Relaxed structures from a DFT study of O on N's site next to a vacancy of N in AlN (P63mc)

They can include metastable forms and reference structures, such as a clean host or a free molecule. Learned potentials proposed many of the starting structures, and made any amorphous part.

A periodic cell (Al150N148O, charge +2), relaxed in HSE06:
299
Lattice="15.5237 0 0 -7.7618 13.4439 0 0 0 14.9044" pbc="T T T"
Al 0.001 1.792 0
Al 3.104 1.792 0
Al 9.313 1.794 -0.001
Al 12.419 1.793 0
Al -1.553 4.481 0.003
Al 1.552 4.48 0.013
Al 4.656 4.482 0.002
Al -3.107 7.171 0.001
Al -0.002 7.171 0.015
Al 3.105 7.172 0.021
Al 6.209 7.17 0.003
Al -1.555 9.861 0.003
Al 1.552 9.86 0.014
Al 4.658 9.86 0.012
Al 7.764 9.861 0.001
Al -0.003 12.55 0.002
Al 6.212 12.549 0.002
Al 3.104 12.55 0.005
N 0 1.794 1.897
N 3.104 1.795 1.897
N 6.209 1.793 1.895
N 9.314 1.793 1.895
N 12.419 1.793 1.896
N -1.551 4.482 1.9
N 1.552 4.484 1.908
N 4.655 4.484 1.9
N 7.76 4.482 1.895
N 10.866 4.482 1.895
N -3.104 7.17 1.898
N 0.002 7.17 1.911
N 3.103 7.172 1.918
N 6.206 7.171 1.9
N 9.313 7.171 1.895
N -4.657 9.859 1.895
N -1.551 9.858 1.9
N 1.554 9.857 1.912
N 4.654 9.858 1.91
N 7.76 9.859 1.898
N -6.21 12.549 1.895
N -3.105 12.548 1.895
N 0 12.547 1.898
N 3.104 12.547 1.901
N 6.209 12.548 1.898
Al 1.552 0.896 2.482
Al 4.657 0.896 2.481
Al 7.761 0.898 2.481
Al 10.866 0.9 2.481
Al 13.971 0.898 2.482
Al -0.003 3.583 2.486
Al 3.106 3.583 2.486
Al 6.211 3.584 2.48
Al 9.314 3.585 2.48
Al 12.416 3.585 2.481
Al -1.558 6.272 2.486
Al 1.549 6.271 2.494
Al 4.661 6.271 2.488
Al 7.764 6.273 2.48
Al 10.865 6.273 2.48
Al -3.107 8.963 2.482
Al -0.005 8.964 2.489
Al 3.105 8.965 2.496
Al 6.214 8.963 2.485
Al 9.315 8.963 2.481
Al -4.657 11.652 2.48
Al -1.554 11.654 2.482
Al 1.551 11.657 2.485
Al 4.658 11.656 2.485
Al 7.763 11.653 2.482
N 1.552 0.897 4.381
N 4.657 0.897 4.38
N 7.762 0.897 4.38
N 10.866 0.897 4.38
N 13.971 0.897 4.381
N -0.001 3.585 4.388
N 3.104 3.585 4.388
N 6.209 3.585 4.38
N 9.314 3.585 4.378
N 12.418 3.585 4.379
N -1.554 6.274 4.388
N 1.55 6.273 4.407
N 4.657 6.274 4.393
N 7.762 6.274 4.38
N 10.866 6.274 4.379
N -3.105 8.962 4.382
N -0.002 8.962 4.394
N 3.105 8.962 4.413
N 6.21 8.963 4.388
N 9.314 8.963 4.38
N -4.657 11.652 4.38
N -1.552 11.652 4.382
N 1.552 11.653 4.387
N 4.657 11.652 4.388
N 7.762 11.652 4.382
Al 3.11 7.161 4.948
Al -0.001 1.788 4.963
Al 3.106 1.787 4.963
Al 6.21 1.792 4.962
Al 9.313 1.795 4.962
Al 12.417 1.793 4.962
Al -1.559 4.477 4.962
Al 1.55 4.468 4.961
Al 4.662 4.474 4.963
Al 7.764 4.48 4.962
Al 10.864 4.481 4.962
Al -3.112 7.171 4.963
Al -0.012 7.171 4.96
Al 6.218 7.169 4.963
Al 9.315 7.17 4.962
Al -4.658 9.861 4.963
Al -1.561 9.864 4.964
Al 1.542 9.869 4.953
Al 4.67 9.867 4.954
Al 7.768 9.862 4.963
Al -6.208 12.548 4.963
Al -3.107 12.549 4.963
Al -0.004 12.553 4.963
Al 3.105 12.555 4.962
Al 6.214 12.551 4.964
N 0 1.793 6.865
N 3.104 1.794 6.865
N 6.209 1.793 6.863
N 9.314 1.792 6.862
N 12.419 1.792 6.863
N -1.554 4.48 6.864
N 1.552 4.484 6.883
N 4.656 4.483 6.866
N 7.761 4.482 6.862
N 10.866 4.481 6.862
N -3.105 7.17 6.864
N 0.001 7.168 6.882
N 3.098 7.165 6.898
N 6.208 7.171 6.865
N 9.313 7.171 6.863
N -4.657 9.86 6.863
N -1.551 9.858 6.867
N 1.551 9.859 6.879
N 4.657 9.857 6.883
N 7.761 9.859 6.865
N -6.209 12.548 6.864
N -3.104 12.548 6.864
N 0.001 12.546 6.866
N 3.105 12.547 6.865
N 6.209 12.546 6.866
Al 3.104 8.968 7.321
Al 1.553 0.894 7.447
Al 4.659 0.895 7.446
Al 7.762 0.9 7.445
Al 10.865 0.902 7.446
Al 13.969 0.898 7.444
Al -0.012 3.577 7.44
Al 3.114 3.576 7.441
Al 6.215 3.582 7.445
Al 9.314 3.585 7.446
Al 12.412 3.583 7.445
Al -1.569 6.265 7.44
Al 1.539 6.265 7.361
Al 4.677 6.263 7.439
Al 7.768 6.27 7.445
Al 10.863 6.272 7.445
Al -3.11 8.963 7.445
Al -0.012 8.966 7.436
Al 6.224 8.958 7.442
Al 9.317 8.962 7.445
Al -4.657 11.652 7.447
Al -1.555 11.655 7.446
Al 1.553 11.668 7.442
Al 4.658 11.666 7.442
Al 7.765 11.653 7.447
N 1.552 0.903 9.346
N 4.658 0.9 9.345
N 7.764 0.895 9.345
N 10.866 0.893 9.346
N 13.969 0.9 9.345
N 0.002 3.602 9.343
N 3.101 3.604 9.343
N 6.205 3.592 9.345
N 9.313 3.585 9.345
N 12.418 3.585 9.345
N -1.539 6.268 9.342
O 1.554 6.287 9.33
N 4.632 6.291 9.34
N 7.755 6.274 9.345
N 10.868 6.272 9.345
N 0.021 8.944 9.34
N -3.098 8.958 9.345
N 6.203 8.957 9.343
N 9.315 8.96 9.345
N -1.545 11.647 9.346
N 1.564 11.638 9.343
N 4.649 11.647 9.343
N -4.655 11.651 9.346
N 7.759 11.651 9.347
Al -0.002 1.788 9.933
Al 3.108 1.787 9.933
Al 6.211 1.794 9.934
Al 9.314 1.796 9.934
Al 12.415 1.794 9.935
Al -1.565 4.474 9.94
Al 4.662 4.478 9.94
Al 7.764 4.48 9.934
Al 10.863 4.48 9.934
Al -3.114 7.168 9.934
Al 3.141 7.21 9.932
Al 6.219 7.166 9.939
Al 9.315 7.168 9.933
Al -4.656 9.86 9.933
Al -1.566 9.866 9.936
Al 7.779 9.863 9.936
Al -6.206 12.549 9.933
Al -3.105 12.549 9.933
Al -0.006 12.556 9.936
Al 3.105 12.559 9.942
Al 6.22 12.559 9.936
Al 1.552 4.413 9.951
Al -0.059 7.191 9.954
Al 1.5 9.892 9.958
Al 4.741 9.907 9.963
N 0.001 1.8 11.827
N 3.103 1.801 11.827
N 6.209 1.795 11.829
N 9.314 1.792 11.83
N 12.419 1.793 11.83
N -1.552 4.483 11.831
N 1.553 4.503 11.814
N 4.653 4.489 11.829
N 7.759 4.483 11.83
N 10.867 4.482 11.83
N -3.099 7.169 11.828
N 0.013 7.163 11.816
N 3.086 7.181 11.794
N 6.202 7.171 11.828
N 9.313 7.171 11.829
N -4.655 9.858 11.828
N -1.543 9.854 11.827
N 1.56 9.855 11.823
N 4.647 9.853 11.823
N 7.757 9.858 11.829
N -6.21 12.55 11.829
N -3.102 12.548 11.828
N 0.004 12.544 11.829
N 3.105 12.546 11.832
N 6.206 12.546 11.829
Al 1.553 0.897 12.419
Al 4.658 0.897 12.418
Al 7.761 0.899 12.419
Al 10.866 0.902 12.422
Al 13.971 0.9 12.421
Al -0.006 3.585 12.425
Al 3.109 3.585 12.425
Al 6.212 3.585 12.421
Al 9.313 3.586 12.419
Al 12.415 3.584 12.422
Al -1.56 6.268 12.427
Al 1.548 6.275 12.445
Al 4.66 6.272 12.422
Al 7.764 6.272 12.421
Al 10.865 6.273 12.419
Al -3.107 8.962 12.42
Al -0.004 8.962 12.432
Al 3.102 8.967 12.436
Al 6.219 8.957 12.43
Al 9.316 8.962 12.42
Al -4.657 11.652 12.418
Al -1.553 11.653 12.421
Al 1.553 11.664 12.43
Al 4.656 11.664 12.43
Al 7.764 11.653 12.421
N 1.552 0.899 14.314
N 4.655 0.898 14.314
N 7.761 0.895 14.315
N 10.867 0.895 14.317
N 13.972 0.897 14.315
N 0.004 3.59 14.316
N 3.1 3.59 14.316
N 6.205 3.589 14.315
N 9.313 3.586 14.315
N 12.421 3.587 14.316
N -1.546 6.277 14.317
N 1.555 6.278 14.324
N 4.647 6.281 14.313
N 7.757 6.276 14.315
N 10.868 6.275 14.314
N -3.102 8.963 14.315
N 0.005 8.96 14.319
N 3.104 8.96 14.32
N 6.205 8.965 14.318
N 9.313 8.964 14.314
N -1.551 11.65 14.315
N 1.553 11.646 14.32
N 4.656 11.647 14.319
N -4.657 11.652 14.314
N 7.761 11.652 14.315
Al 6.208 1.793 14.902
Al 7.761 4.482 14.903
Al 10.865 4.482 14.903
Al 9.314 7.171 14.902
Al -4.658 9.86 14.902
Al -6.209 12.549 14.902
Al -3.106 12.549 14.902

A periodic cell (Al150N148O, charge +1, net moment 1 μB), relaxed in HSE06:
299
Lattice="15.5237 0 0 -7.7618 13.4439 0 0 0 14.9044" pbc="T T T"
Al 6.209 1.792 0
Al 9.313 1.792 0.001
Al 1.549 4.479 0.001
Al 4.654 4.476 0.008
Al 7.761 4.478 0.004
Al -0.004 7.169 0.001
Al 3.097 7.166 0.013
Al 6.206 7.167 0
Al 1.546 9.859 0.008
Al 4.652 9.858 0
Al 7.757 9.857 0.004
Al -0.001 12.548 0
Al 3.101 12.549 0.004
N 0 1.793 1.895
N 3.107 1.795 1.896
N 6.211 1.794 1.898
N 9.315 1.794 1.9
N 12.418 1.793 1.897
N -1.553 4.481 1.896
N 1.552 4.482 1.899
N 4.658 4.483 1.905
N 7.762 4.483 1.902
N 10.866 4.481 1.897
N -3.104 7.17 1.895
N 0 7.17 1.899
N 3.105 7.171 1.91
N 6.21 7.172 1.902
N 9.315 7.17 1.896
N -4.653 9.86 1.889
N -1.55 9.86 1.896
N 1.554 9.86 1.905
N 4.659 9.859 1.902
N 7.765 9.861 1.911
N -3.102 12.55 1.894
N 0.002 12.549 1.898
N 3.106 12.548 1.902
N 6.209 12.549 1.896
N -6.206 12.551 1.889
Al 1.555 0.902 2.476
Al 4.66 0.899 2.48
Al 7.763 0.897 2.484
Al 10.866 0.897 2.485
Al 13.971 0.901 2.479
Al 0 3.587 2.482
Al 3.105 3.587 2.484
Al 6.211 3.585 2.487
Al 9.315 3.585 2.485
Al 12.419 3.586 2.481
Al -1.551 6.273 2.482
Al 1.55 6.273 2.487
Al 4.658 6.274 2.489
Al 7.761 6.273 2.482
Al 10.87 6.271 2.479
Al -3.099 8.962 2.476
Al 0.001 8.962 2.484
Al 3.105 8.964 2.489
Al 6.205 8.961 2.475
Al 9.329 8.958 2.464
Al -4.652 11.655 2.471
Al -1.549 11.653 2.48
Al 1.553 11.653 2.487
Al 4.656 11.652 2.482
Al 7.765 11.667 2.464
N 1.557 0.903 4.377
N 4.661 0.9 4.379
N 7.765 0.898 4.383
N 10.869 0.895 4.385
N 13.973 0.898 4.38
N 0.001 3.587 4.381
N 3.108 3.591 4.383
N 6.213 3.59 4.386
N 9.314 3.588 4.385
N 12.419 3.586 4.381
N -1.551 6.275 4.381
N 1.555 6.276 4.385
N 4.667 6.284 4.393
N 7.76 6.281 4.386
N 10.869 6.275 4.38
N -3.097 8.964 4.377
N 0.007 8.963 4.383
N 3.118 8.967 4.393
N 6.227 8.973 4.391
N 9.331 8.962 4.373
N 4.662 11.647 4.386
N -4.651 11.655 4.372
N -1.547 11.653 4.379
N 1.558 11.653 4.386
N 7.769 11.667 4.373
Al 7.788 9.875 4.837
Al 0.002 1.797 4.963
Al 3.111 1.799 4.963
Al 6.214 1.796 4.967
Al 9.316 1.794 4.969
Al 12.419 1.795 4.965
Al -1.552 4.482 4.965
Al 1.553 4.483 4.968
Al 4.661 4.485 4.969
Al 7.763 4.485 4.971
Al 10.868 4.481 4.965
Al -3.1 7.171 4.963
Al 0.002 7.171 4.968
Al 3.105 7.171 4.97
Al 6.215 7.179 4.974
Al 9.319 7.164 4.953
Al -4.638 9.867 4.95
Al -1.544 9.862 4.963
Al 1.557 9.861 4.969
Al 4.667 9.86 4.974
Al 3.108 12.547 4.971
Al -6.194 12.561 4.95
Al -3.095 12.553 4.961
Al 0.005 12.55 4.967
Al 6.206 12.556 4.953
O 7.852 9.911 6.733
N 0.001 1.788 6.862
N 3.11 1.796 6.862
N 6.214 1.799 6.866
N 9.318 1.795 6.868
N 12.421 1.789 6.864
N -1.554 4.481 6.864
N 1.553 4.481 6.866
N 4.663 4.494 6.867
N 7.761 4.5 6.874
N 10.864 4.485 6.864
N -3.108 7.174 6.862
N 0 7.171 6.866
N 3.108 7.172 6.868
N 6.223 7.218 6.891
N 9.304 7.185 6.856
N 4.705 9.847 6.891
N -4.656 9.868 6.852
N -1.547 9.862 6.862
N 1.566 9.859 6.867
N -6.202 12.544 6.852
N 0.008 12.549 6.866
N 3.12 12.538 6.874
N 6.217 12.532 6.856
N -3.098 12.552 6.86
Al 1.56 0.906 7.447
Al 4.663 0.902 7.45
Al 13.971 0.899 7.448
Al -0.001 3.585 7.449
Al 12.418 3.585 7.45
Al -1.553 6.274 7.449
Al 10.869 6.273 7.448
Al 9.37 8.944 7.443
Al -3.093 8.965 7.447
Al -4.641 11.661 7.448
Al -1.545 11.655 7.45
Al 7.773 11.709 7.443
Al 7.765 0.898 7.452
Al 10.869 0.894 7.453
Al 3.107 3.59 7.45
Al 6.211 3.59 7.454
Al 9.313 3.589 7.453
Al 1.551 6.273 7.453
Al 4.656 6.284 7.455
Al 7.757 6.287 7.468
Al 0.006 8.963 7.45
Al 3.113 8.957 7.455
Al 6.264 8.995 7.505
Al 4.666 11.641 7.468
Al 1.557 11.65 7.454
N 1.551 0.891 9.343
N 4.658 0.898 9.347
N 7.763 0.897 9.349
N 13.967 0.882 9.344
N -0.006 3.579 9.347
N 3.099 3.58 9.348
N 12.413 3.582 9.347
N -1.561 6.272 9.347
N 4.637 6.261 9.348
N 10.851 6.278 9.344
N -3.11 8.965 9.343
N -0.007 8.96 9.348
N 3.083 8.952 9.348
N 9.317 8.968 9.319
N -4.654 11.654 9.342
N -1.551 11.652 9.347
N 7.768 11.652 9.319
N 10.87 0.884 9.35
N 6.207 3.589 9.352
N 9.305 3.594 9.35
N 1.544 6.269 9.351
N 7.724 6.316 9.366
N 1.554 11.648 9.352
N 4.674 11.598 9.366
Al 7.739 9.846 9.85
Al -0.004 1.788 9.933
Al 3.104 1.79 9.935
Al 6.211 1.794 9.937
Al 9.314 1.793 9.935
Al 12.417 1.789 9.936
Al -1.557 4.479 9.934
Al 1.546 4.476 9.936
Al 4.649 4.468 9.941
Al 7.751 4.491 9.942
Al 10.862 4.482 9.936
Al -3.111 7.17 9.933
Al -0.008 7.167 9.936
Al 3.09 7.162 9.945
Al 9.305 7.173 9.94
Al -4.65 9.868 9.936
Al -1.555 9.86 9.935
Al 1.536 9.859 9.941
Al -6.199 12.55 9.936
Al 0.002 12.549 9.937
Al 3.107 12.534 9.942
Al 6.207 12.538 9.94
Al -3.099 12.552 9.935
Al 6.142 7.167 9.993
Al 4.621 9.803 9.993
N -0.004 1.788 11.829
N 3.1 1.787 11.831
N 6.208 1.792 11.834
N 9.313 1.792 11.832
N 12.418 1.79 11.832
N -1.556 4.479 11.831
N 1.548 4.477 11.833
N 4.65 4.476 11.837
N 7.759 4.481 11.835
N 10.863 4.482 11.832
N -3.111 7.17 11.829
N -0.006 7.169 11.833
N 3.097 7.166 11.841
N 9.307 7.171 11.83
N 7.729 9.84 11.765
N -4.67 9.857 11.827
N -1.56 9.858 11.831
N 1.544 9.856 11.837
N -6.218 12.538 11.827
N -3.108 12.546 11.831
N -0.001 12.547 11.834
N 3.103 12.546 11.835
N 6.206 12.541 11.83
N 6.199 7.15 11.872
N 4.634 9.86 11.872
Al 1.547 0.892 12.417
Al 4.656 0.896 12.419
Al 7.761 0.896 12.42
Al 10.864 0.896 12.42
Al 13.969 0.895 12.419
Al -0.005 3.582 12.418
Al 3.098 3.579 12.422
Al 6.206 3.583 12.424
Al 9.312 3.583 12.42
Al 12.416 3.584 12.419
Al -1.558 6.272 12.418
Al 1.542 6.268 12.424
Al 4.638 6.26 12.443
Al 7.763 6.265 12.433
Al 10.864 6.273 12.419
Al -3.111 8.961 12.417
Al -0.009 8.96 12.422
Al 3.082 8.953 12.443
Al 6.192 8.953 12.419
Al 9.298 8.962 12.405
Al 1.548 11.65 12.424
Al 7.753 11.638 12.405
Al -4.659 11.651 12.417
Al -1.554 11.651 12.419
Al 4.649 11.658 12.433
N 1.55 0.894 14.314
N 4.656 0.896 14.316
N 7.761 0.896 14.318
N 10.865 0.895 14.318
N 13.97 0.894 14.316
N -0.003 3.583 14.316
N 3.102 3.583 14.32
N 6.207 3.586 14.321
N 9.312 3.585 14.318
N 12.416 3.584 14.316
N -1.556 6.273 14.316
N 1.548 6.272 14.321
N 4.65 6.271 14.333
N 7.762 6.272 14.326
N 10.864 6.275 14.316
N -3.108 8.962 14.314
N -0.003 8.962 14.32
N 3.098 8.958 14.333
N 6.209 8.963 14.319
N 9.304 8.966 14.307
N 1.552 11.65 14.321
N 7.759 11.641 14.307
N -4.658 11.651 14.313
N -1.553 11.651 14.316
N 4.655 11.653 14.326
Al -0.002 1.792 14.901
Al 3.104 1.791 14.902
Al 12.417 1.792 14.903
Al -1.555 4.48 14.902
Al 10.865 4.48 14.903
Al -3.106 7.169 14.901
Al 9.313 7.169 14.9
Al -4.659 9.859 14.893
Al -1.555 9.859 14.902
Al -6.21 12.547 14.893
Al -3.103 12.549 14.9
Al 6.208 12.548 14.9

A periodic cell (Al150N148O), relaxed in HSE06:
299
Lattice="15.5237 0 0 -7.7618 13.4439 0 0 0 14.9044" pbc="T T T"
Al 3.102 1.79 -0.001
Al 6.209 1.793 0.002
Al 9.313 1.793 0.003
Al -1.557 4.479 -0.001
Al 1.546 4.478 0.003
Al 4.652 4.475 0.011
Al 7.761 4.479 0.005
Al -0.007 7.168 0.003
Al 3.093 7.164 0.017
Al -1.557 9.859 -0.001
Al 1.544 9.859 0.011
Al -0.001 12.548 0.002
Al 3.101 12.549 0.005
N 0 1.793 1.895
N 3.107 1.796 1.897
N 6.212 1.795 1.901
N 9.316 1.794 1.903
N 12.417 1.793 1.898
N -1.554 4.481 1.898
N 1.551 4.481 1.902
N 4.658 4.482 1.909
N 7.762 4.482 1.903
N 10.865 4.481 1.898
N -3.105 7.17 1.895
N -0.002 7.17 1.902
N 3.102 7.169 1.913
N 6.209 7.172 1.89
N 9.316 7.167 1.883
N -4.649 9.863 1.875
N -1.549 9.861 1.897
N 1.552 9.861 1.909
N 4.658 9.859 1.89
N 7.768 9.863 1.896
N 0.003 12.55 1.901
N 3.105 12.549 1.903
N -6.203 12.554 1.875
N -3.1 12.551 1.895
N 6.207 12.552 1.883
Al 9.334 8.956 2.445
Al 7.765 11.673 2.445
Al 1.555 0.9 2.475
Al 4.66 0.9 2.483
Al 7.764 0.898 2.488
Al 10.867 0.896 2.489
Al 13.97 0.899 2.477
Al -0.001 3.586 2.484
Al 3.105 3.587 2.488
Al 6.211 3.587 2.491
Al 9.313 3.587 2.489
Al 12.417 3.585 2.483
Al -1.553 6.274 2.484
Al 1.55 6.273 2.491
Al 4.66 6.277 2.488
Al 7.759 6.278 2.478
Al 10.867 6.273 2.477
Al -3.1 8.964 2.475
Al 0.001 8.963 2.488
Al 3.109 8.965 2.488
Al 6.206 8.961 2.464
Al 4.659 11.649 2.478
Al -4.654 11.654 2.466
Al -1.549 11.653 2.483
Al 1.554 11.653 2.491
N 9.346 8.956 4.337
N 7.771 11.684 4.337
N 1.559 0.905 4.374
N 4.662 0.902 4.381
N 7.766 0.899 4.386
N 10.869 0.893 4.389
N 13.972 0.899 4.378
N 0 3.587 4.383
N 3.109 3.593 4.385
N 6.214 3.592 4.389
N 9.312 3.59 4.389
N 12.418 3.585 4.383
N -1.552 6.275 4.383
N 1.555 6.276 4.387
N 4.67 6.288 4.391
N 7.759 6.286 4.381
N 10.868 6.275 4.378
N -3.095 8.965 4.374
N 0.008 8.963 4.385
N 3.122 8.968 4.391
N 6.235 8.978 4.372
N 4.665 11.644 4.381
N -4.651 11.656 4.367
N -1.545 11.654 4.381
N 1.56 11.653 4.389
Al 7.807 9.886 4.796
Al 0.002 1.794 4.964
Al 3.111 1.8 4.966
Al 6.215 1.799 4.971
Al 9.317 1.795 4.974
Al 12.42 1.793 4.969
Al -1.553 4.482 4.968
Al 1.553 4.484 4.972
Al 4.662 4.492 4.972
Al 7.762 4.495 4.978
Al 10.867 4.483 4.969
Al -3.103 7.173 4.964
Al 0.002 7.171 4.972
Al 3.108 7.173 4.974
Al 6.216 7.193 4.985
Al 9.317 7.171 4.952
Al -4.642 9.865 4.952
Al -1.543 9.862 4.966
Al 1.563 9.859 4.972
Al 4.679 9.854 4.985
Al 3.116 12.542 4.978
Al -6.197 12.559 4.952
Al -3.097 12.553 4.962
Al 0.007 12.55 4.971
Al 6.211 12.551 4.952
O 7.953 9.97 6.616
N 0.001 1.787 6.863
N 3.111 1.798 6.863
N 6.217 1.803 6.869
N 9.321 1.797 6.873
N 12.422 1.788 6.866
N -1.556 4.48 6.866
N 1.55 4.48 6.868
N 4.662 4.497 6.868
N 7.759 4.512 6.882
N 10.863 4.488 6.866
N -3.11 7.175 6.863
N -0.003 7.17 6.868
N 3.103 7.17 6.869
N 6.213 7.23 6.892
N 9.302 7.192 6.852
N 4.71 9.833 6.892
N -4.65 9.867 6.852
N -1.545 9.863 6.863
N 1.567 9.857 6.868
N 3.13 12.531 6.882
N 6.221 12.528 6.852
N -6.2 12.551 6.852
N -3.094 12.555 6.86
N 0.012 12.55 6.869
Al 1.56 0.902 7.45
Al 13.973 0.888 7.449
Al 10.859 6.281 7.449
Al -3.097 8.967 7.45
Al 9.342 8.961 7.448
Al -4.643 11.66 7.446
Al 7.774 11.677 7.448
Al 4.664 0.904 7.451
Al 7.766 0.9 7.455
Al 10.872 0.887 7.457
Al -0.003 3.583 7.452
Al 3.108 3.593 7.454
Al 6.21 3.598 7.458
Al 9.308 3.596 7.457
Al 12.415 3.584 7.452
Al -1.557 6.274 7.452
Al 1.55 6.273 7.458
Al 4.659 6.293 7.464
Al 7.744 6.314 7.483
Al 0.008 8.963 7.454
Al 3.122 8.956 7.464
Al 1.563 11.647 7.458
Al 4.682 11.617 7.483
Al -1.543 11.655 7.451
Al 6.319 9.027 7.563
N 1.557 0.9 9.346
N 4.662 0.902 9.349
N 13.963 0.878 9.345
N -0.011 3.576 9.349
N 12.408 3.58 9.35
N -1.567 6.27 9.349
N 10.846 6.277 9.345
N -3.1 8.966 9.346
N 9.36 8.97 9.331
N -4.643 11.66 9.342
N -1.546 11.654 9.349
N 7.79 11.689 9.331
N 7.764 0.898 9.352
N 10.87 0.877 9.354
N 3.095 3.576 9.351
N 6.205 3.59 9.355
N 9.298 3.599 9.354
N 4.616 6.237 9.353
N 1.534 6.264 9.355
N 7.699 6.341 9.38
N 3.052 8.947 9.353
N -0.014 8.96 9.351
N 1.554 11.647 9.355
N 4.683 11.564 9.38
Al 7.712 9.831 9.738
Al -0.005 1.782 9.931
Al 3.105 1.791 9.936
Al 6.214 1.798 9.939
Al 9.315 1.794 9.936
Al 12.416 1.784 9.936
Al -1.561 4.477 9.935
Al 1.543 4.473 9.937
Al 4.644 4.466 9.945
Al 7.74 4.513 9.942
Al 10.857 4.484 9.936
Al -3.118 7.172 9.931
Al -0.013 7.167 9.937
Al 3.087 7.161 9.946
Al 9.295 7.185 9.938
Al -4.642 9.872 9.938
Al -1.554 9.861 9.936
Al 1.532 9.856 9.945
Al 3.121 12.514 9.942
Al 6.212 12.525 9.938
Al -6.192 12.555 9.938
Al -3.094 12.555 9.934
Al 0.006 12.55 9.939
Al 6.082 7.231 10.012
Al 4.646 9.719 10.012
N 7.718 9.835 11.723
N -0.005 1.786 11.829
N 3.1 1.785 11.835
N 6.208 1.792 11.837
N 9.313 1.793 11.833
N 12.416 1.79 11.833
N -1.559 4.478 11.833
N 1.544 4.474 11.836
N 4.644 4.468 11.843
N 7.758 4.477 11.837
N 10.862 4.482 11.833
N -3.113 7.17 11.829
N -0.011 7.167 11.836
N 3.09 7.162 11.848
N 9.304 7.167 11.832
N -4.666 9.861 11.831
N -1.562 9.86 11.835
N 1.534 9.856 11.843
N -6.213 12.54 11.831
N -3.104 12.549 11.832
N -0.001 12.548 11.837
N 3.098 12.547 11.837
N 6.201 12.542 11.832
N 6.189 7.126 11.904
N 4.608 9.865 11.904
Al 1.546 0.89 12.416
Al 4.656 0.896 12.42
Al 7.761 0.897 12.422
Al 10.862 0.894 12.419
Al 13.968 0.89 12.416
Al -0.008 3.579 12.418
Al 3.094 3.576 12.425
Al 6.204 3.585 12.425
Al 9.31 3.584 12.419
Al 12.413 3.582 12.419
Al -1.562 6.271 12.418
Al 1.538 6.266 12.425
Al 4.631 6.253 12.45
Al 7.757 6.262 12.431
Al 10.859 6.275 12.416
Al 6.182 8.948 12.386
Al -3.114 8.961 12.416
Al -0.014 8.959 12.425
Al 3.073 8.952 12.45
Al 9.283 8.968 12.377
Al 1.549 11.648 12.425
Al 7.75 11.622 12.377
Al -4.657 11.652 12.415
Al -1.554 11.652 12.42
Al 4.644 11.654 12.431
N 1.549 0.896 14.313
N 4.657 0.897 14.319
N 7.761 0.897 14.321
N 10.863 0.896 14.319
N 13.969 0.896 14.313
N -0.006 3.583 14.317
N 3.099 3.582 14.324
N 6.206 3.585 14.324
N 9.311 3.583 14.319
N 12.415 3.583 14.318
N -1.558 6.272 14.317
N 1.543 6.269 14.324
N 4.64 6.265 14.341
N 7.763 6.267 14.326
N 10.865 6.273 14.313
N -3.107 8.961 14.313
N -0.007 8.961 14.324
N 3.088 8.953 14.341
N 6.208 8.963 14.306
N 9.302 8.967 14.291
N 1.55 11.65 14.324
N 7.759 11.64 14.291
N -4.654 11.654 14.309
N -1.553 11.652 14.319
N 4.651 11.657 14.326
Al -0.003 1.791 14.9
Al 12.416 1.791 14.902
Al 10.863 4.481 14.902
Al -3.108 7.169 14.9
Al 6.204 7.168 14.889
Al 9.311 7.17 14.888
Al -4.662 9.859 14.88
Al 4.652 9.857 14.889
Al 7.754 9.855 14.892
Al -6.212 12.545 14.88
Al -3.104 12.549 14.901
Al 6.207 12.546 14.888
